Relaxed crystal structures

Lu2SiO5 (P21/c), relaxed in r2SCAN:
{"group": "P2_1/c", "cell": {"a": 9.044, "b": 6.635, "c": 6.61, "beta": 101.53}, "sites": [["Lu", "4e", 0.1443, 0.1411, 0.4921], ["Lu", "4e", 0.5329, 0.6186, 0.2296], ["Si", "4e", 0.2022, 0.5966, 0.5], ["O", "4e", 0.2116, 0.4402, 0.6978], ["O", "4e", 0.1436, 0.4368, 0.316], ["O", "4e", 0.3848, 0.6456, 0.5233], ["O", "4e", 0.1006, 0.796, 0.497], ["O", "4e", 0.392, 0.3784, 0.0751]]}

Er2SiO5 (P21/c), relaxed in r2SCAN:
{"group": "P2_1/c", "cell": {"a": 8.989, "b": 6.757, "c": 6.625, "beta": 105.16}, "sites": [["Er", "4e", 0.129, 0.1389, 0.4505], ["Er", "4e", 0.5292, 0.6242, 0.2318], ["Si", "4e", 0.2008, 0.5905, 0.4776], ["O", "4e", 0.2095, 0.4296, 0.6686], ["O", "4e", 0.1266, 0.4464, 0.2812], ["O", "4e", 0.386, 0.6371, 0.5106], ["O", "4e", 0.1047, 0.7876, 0.4849], ["O", "4e", 0.3869, 0.3813, 0.0635]]}

Tm2SiO5 (P21/c), relaxed in r2SCAN:
{"group": "P2_1/c", "cell": {"a": 9.002, "b": 6.678, "c": 6.6, "beta": 103.39}, "sites": [["Tm", "4e", 0.1379, 0.1404, 0.4711], ["Tm", "4e", 0.5311, 0.6211, 0.2314], ["Si", "4e", 0.2015, 0.5937, 0.4877], ["O", "4e", 0.2111, 0.4348, 0.6829], ["O", "4e", 0.1358, 0.4402, 0.2979], ["O", "4e", 0.3858, 0.6416, 0.5166], ["O", "4e", 0.1024, 0.7926, 0.4897], ["O", "4e", 0.3897, 0.3799, 0.0691]]}

Sc2SiO5 (P21/c), relaxed in r2SCAN:
{"group": "P2_1/c", "cell": {"a": 8.796, "b": 6.314, "c": 6.477, "beta": 99.35}, "sites": [["Sc", "4e", 0.1502, 0.1438, 0.5294], ["Sc", "4e", 0.5421, 0.6174, 0.2143], ["Si", "4e", 0.2015, 0.6022, 0.5283], ["O", "4e", 0.2067, 0.4381, 0.7284], ["O", "4e", 0.1517, 0.4306, 0.345], ["O", "4e", 0.3873, 0.6524, 0.5564], ["O", "4e", 0.0935, 0.8092, 0.5148], ["O", "4e", 0.3946, 0.3775, 0.0883]]}

Ho2SiO5 (P21/c), relaxed in r2SCAN:
{"group": "P2_1/c", "cell": {"a": 9.008, "b": 6.806, "c": 6.652, "beta": 105.77}, "sites": [["Ho", "4e", 0.1255, 0.139, 0.4426], ["Ho", "4e", 0.5286, 0.6249, 0.232], ["Si", "4e", 0.2008, 0.5894, 0.4741], ["O", "4e", 0.2084, 0.4285, 0.6628], ["O", "4e", 0.1252, 0.4492, 0.2751], ["O", "4e", 0.3859, 0.6358, 0.5094], ["O", "4e", 0.1047, 0.7847, 0.481], ["O", "4e", 0.3858, 0.3816, 0.0608]]}

Er2SiO5 (C2/c), relaxed in r2SCAN:
{"group": "C2/c", "cell": {"a": 17.774, "b": 6.851, "c": 6.64, "beta": 105.35}, "sites": [["Er", "8f", 0.8149, 0.8927, 0.4461], ["Er", "4e", 0, 0.3622, 0.25], ["Er", "4e", 0, 0.8812, 0.25], ["Si", "8f", 0.8483, 0.3351, 0.4815], ["O", "8f", 0.854, 0.1722, 0.6648], ["O", "8f", 0.8137, 0.1997, 0.2773], ["O", "8f", 0.9418, 0.3882, 0.5179], ["O", "8f", 0.8022, 0.5334, 0.489], ["O", "8f", 0.9455, 0.1254, 0.0532]]}

Tm2SiO5 (P-1), relaxed in r2SCAN:
{"group": "P-1", "cell": {"a": 6.544, "b": 6.737, "c": 9.493, "alpha": 105.26, "beta": 108.27, "gamma": 90.75}, "sites": [["Tm", "2i", 0.0883, 0.0338, 0.3514], ["Tm", "2i", 0.2717, 0.3651, 0.0287], ["Tm", "2i", 0.2707, 0.8958, 0.0287], ["Tm", "2i", 0.3943, 0.718, 0.6211], ["Si", "2i", 0.0521, 0.4571, 0.277], ["Si", "2i", 0.4288, 0.2068, 0.6812], ["O", "2i", 0.0613, 0.0856, 0.8986], ["O", "2i", 0.0774, 0.6779, 0.6546], ["O", "2i", 0.0873, 0.5739, 0.9064], ["O", "2i", 0.1308, 0.6936, 0.374], ["O", "2i", 0.2142, 0.0401, 0.6092], ["O", "2i", 0.2566, 0.3281, 0.2548], ["O", "2i", 0.3888, 0.9595, 0.3015], ["O", "2i", 0.4093, 0.3423, 0.561], ["O", "2i", 0.4801, 0.3409, 0.8614], ["O", "2i", 0.4796, 0.8284, 0.8844]]}

Dy2SiO5 (C2/c), relaxed in r2SCAN:
{"group": "C2/c", "cell": {"a": 17.846, "b": 7.396, "c": 6.509, "beta": 108.13}, "sites": [["Dy", "8f", 0.8079, 0.9134, 0.4016], ["Dy", "4e", 0, 0.3589, 0.25], ["Dy", "4e", 0, 0.8948, 0.25], ["Si", "8f", 0.8493, 0.3212, 0.459], ["O", "8f", 0.8606, 0.1568, 0.6331], ["O", "8f", 0.8155, 0.2144, 0.2289], ["O", "8f", 0.9388, 0.3993, 0.5097], ["O", "8f", 0.7867, 0.4735, 0.4606], ["O", "8f", 0.9461, 0.1296, 0.0412]]}

Er2SiO5 (C2/c), relaxed in r2SCAN:
{"group": "C2/c", "cell": {"a": 17.749, "b": 7.405, "c": 6.392, "beta": 107.76}, "sites": [["Er", "8f", 0.8089, 0.9135, 0.3978], ["Er", "4e", 0, 0.3627, 0.25], ["Er", "4e", 0, 0.9031, 0.25], ["Si", "8f", 0.8484, 0.3191, 0.4564], ["O", "8f", 0.8643, 0.1508, 0.6294], ["O", "8f", 0.8136, 0.2157, 0.2206], ["O", "8f", 0.9358, 0.4083, 0.5018], ["O", "8f", 0.7828, 0.4606, 0.4689], ["O", "8f", 0.9475, 0.1343, 0.0403]]}

Ho2GeO5 (P21/c), relaxed in r2SCAN:
{"group": "P2_1/c", "cell": {"a": 9.274, "b": 6.866, "c": 6.729, "beta": 99.08}, "sites": [["Ho", "4e", 0.1511, 0.1428, 0.5145], ["Ho", "4e", 0.5318, 0.6189, 0.2287], ["Ge", "4e", 0.2009, 0.602, 0.5129], ["O", "4e", 0.2184, 0.4321, 0.7169], ["O", "4e", 0.1384, 0.4276, 0.3324], ["O", "4e", 0.392, 0.6467, 0.5288], ["O", "4e", 0.0978, 0.8117, 0.5099], ["O", "4e", 0.3949, 0.3797, 0.0831]]}
